Relaxed surfaces of NiCo4Ir5 (Amm2)

Miller indices refer to the conventional cell with roughly a = 4.2 Å, b = 13.3 Å, c = 4.6 Å. A slab's termination, or an adsorbate's site, needn't be the most stable one. Unless it was free, the lattice is the bulk crystal's, which may come from another functional.

A (100) slab (12 Co, 15 Ir and 3 Ni atoms, net moment 37.1 μB), relaxed in r2SCAN with the first 10 atoms held:
30
Lattice="4.6172 0 0 2.3086 6.6741 0 0 0 24.7632" pbc="T T F"
Ir 3.082 0 11.337
Ir 0.766 1.33 11.337
Ir 3.076 2.669 11.337
Ir 5.384 4.005 11.337
Ir 3.074 5.344 11.337
Ni 4.613 0 13.426
Co 2.295 1.326 13.426
Co 4.638 2.666 13.426
Co 2.329 4.008 13.426
Co 4.604 5.348 13.426
Ir 3.075 0 7.215
Ir 0.771 1.334 7.212
Ir 3.075 2.672 7.202
Ir 5.383 4.002 7.202
Ir 3.08 5.34 7.212
Ni 0.002 0 9.23
Co 2.304 1.343 9.239
Co 4.625 2.672 9.235
Co 2.317 4.002 9.235
Co 4.613 5.331 9.239
Ir 3.084 0 15.51
Ir 0.762 1.33 15.514
Ir 3.073 2.665 15.509
Ir 5.381 4.009 15.509
Ir 3.07 5.344 15.514
Co 2.286 1.281 17.542
Co 4.644 2.674 17.544
Co 2.335 4 17.544
Co 4.595 5.393 17.542
Ni 4.616 0 17.573

A (102) slab (24 Co, 30 Ir and 6 Ni atoms, net moment 72.2 μB), relaxed in r2SCAN with the first 20 atoms held:
60
Lattice="8.205 0 0 2.6525 7.7645 0 0 0 24.7811" pbc="T T F"
Ir 6.275 0.412 11.201
Ir 8.439 1.96 11.201
Ir 2.41 3.515 11.202
Ir 4.583 5.065 11.208
Ir 6.752 6.62 11.202
Ni 6.077 2.976 11.538
Co 2.219 6.09 11.529
Co 4.377 7.633 11.529
Co 3.915 1.415 11.559
Co 8.253 4.517 11.559
Ir 8.009 0.274 13.228
Ir 1.973 1.829 13.223
Ir 4.148 3.386 13.222
Ir 6.313 4.933 13.222
Ir 8.489 6.489 13.223
Co 5.645 1.3 13.55
Co 7.803 2.842 13.55
Co 1.789 4.389 13.58
Ni 3.95 5.949 13.558
Co 6.126 7.491 13.58
Ir 2.811 0.663 7.191
Ir 4.961 2.236 7.211
Ir 7.138 3.793 7.211
Ir 9.322 5.319 7.191
Ir 3.246 6.935 7.231
Co 6.471 0.026 7.591
Co 8.741 1.65 7.591
Co 2.662 3.127 7.645
Ni 4.831 4.718 7.584
Co 7.038 6.256 7.645
Ir 6.733 2.058 9.148
Ir 4.537 0.543 9.181
Ir 8.877 3.647 9.181
Ir 2.86 5.188 9.159
Ir 5.023 6.736 9.159
Co 4.375 3.099 9.522
Co 6.51 4.626 9.522
Co 2.189 1.509 9.565
Co 8.722 6.18 9.565
Ni 2.673 7.735 9.559
Ir 3.715 1.688 15.24
Ir 5.889 3.239 15.244
Ir 8.059 4.794 15.24
Ir 1.536 0.131 15.266
Ir 10.236 6.353 15.266
Ni 7.374 1.162 15.584
Co 1.317 2.719 15.574
Co 3.509 4.297 15.575
Co 5.657 5.833 15.575
Co 7.859 7.397 15.574
Ir 3.286 0.03 17.256
Ir 5.437 1.61 17.26
Ir 7.576 3.14 17.26
Ir 9.767 4.665 17.256
Ir 3.744 6.238 17.275
Co 0.963 1.191 17.467
Co 3.075 2.686 17.463
Ni 5.217 4.179 17.465
Co 7.321 5.723 17.463
Co 9.419 7.238 17.467

A (151) slab (24 Co, 30 Ir and 6 Ni atoms, net moment 72.3 μB), relaxed in r2SCAN with the first 20 atoms held:
60
Lattice="6.2265 0 0 -2.3334 10.2233 0 0 0 24.7825" pbc="T T F"
Co 4.504 0.314 11.218
Ni 2.799 2.349 11.215
Co 1.08 4.392 11.205
Co -0.606 6.423 11.224
Co 3.908 8.472 11.229
Ir 4.772 3.999 11.549
Ir 0.263 1.954 11.556
Ir 3.061 6.046 11.552
Ir 1.349 8.091 11.553
Ir -0.364 10.139 11.556
Ni 6.223 0.002 13.237
Co 4.504 2.046 13.227
Co 2.818 4.077 13.246
Co -0.632 8.191 13.24
Co 1.106 6.126 13.251
Ir 1.969 1.653 13.571
Ir 0.258 3.699 13.575
Ir 4.772 5.745 13.576
Ir 3.06 7.792 13.578
Ir 1.353 9.83 13.578
Co 1.143 0.984 7.33
Co -0.486 2.936 7.312
Co 3.902 5.148 7.316
Ni 2.22 7.063 7.3
Co 0.606 9.092 7.3
Ir 4.789 0.526 7.519
Ir 3.074 2.583 7.505
Ir 1.362 4.635 7.512
Ir -0.332 6.663 7.512
Ir 4.171 8.698 7.512
Co 2.826 0.612 9.195
Co 1.103 2.684 9.203
Ni -0.624 4.697 9.189
Co 3.901 6.767 9.199
Co 2.23 8.761 9.206
Ir 0.246 0.201 9.532
Ir 4.759 2.259 9.522
Ir 3.059 4.292 9.527
Ir 1.337 6.335 9.533
Ir -0.369 8.388 9.519
Co -0.019 1.72 15.246
Co 2.77 5.819 15.234
Ni 1.075 7.858 15.231
Co -0.648 9.895 15.238
Co 4.495 3.768 15.254
Ir 3.672 1.347 15.608
Ir 1.956 3.381 15.621
Ir 0.253 5.434 15.615
Ir -1.467 7.47 15.619
Ir 3.061 9.533 15.6
Co -0.097 3.421 17.145
Co 1.671 1.363 17.204
Ni 4.438 5.45 17.172
Co 2.73 7.538 17.178
Co 1.02 9.557 17.171
Ir 5.412 1.059 17.575
Ir 3.693 3.092 17.575
Ir 1.991 5.158 17.569
Ir 0.278 7.192 17.558
Ir -1.444 9.234 17.584
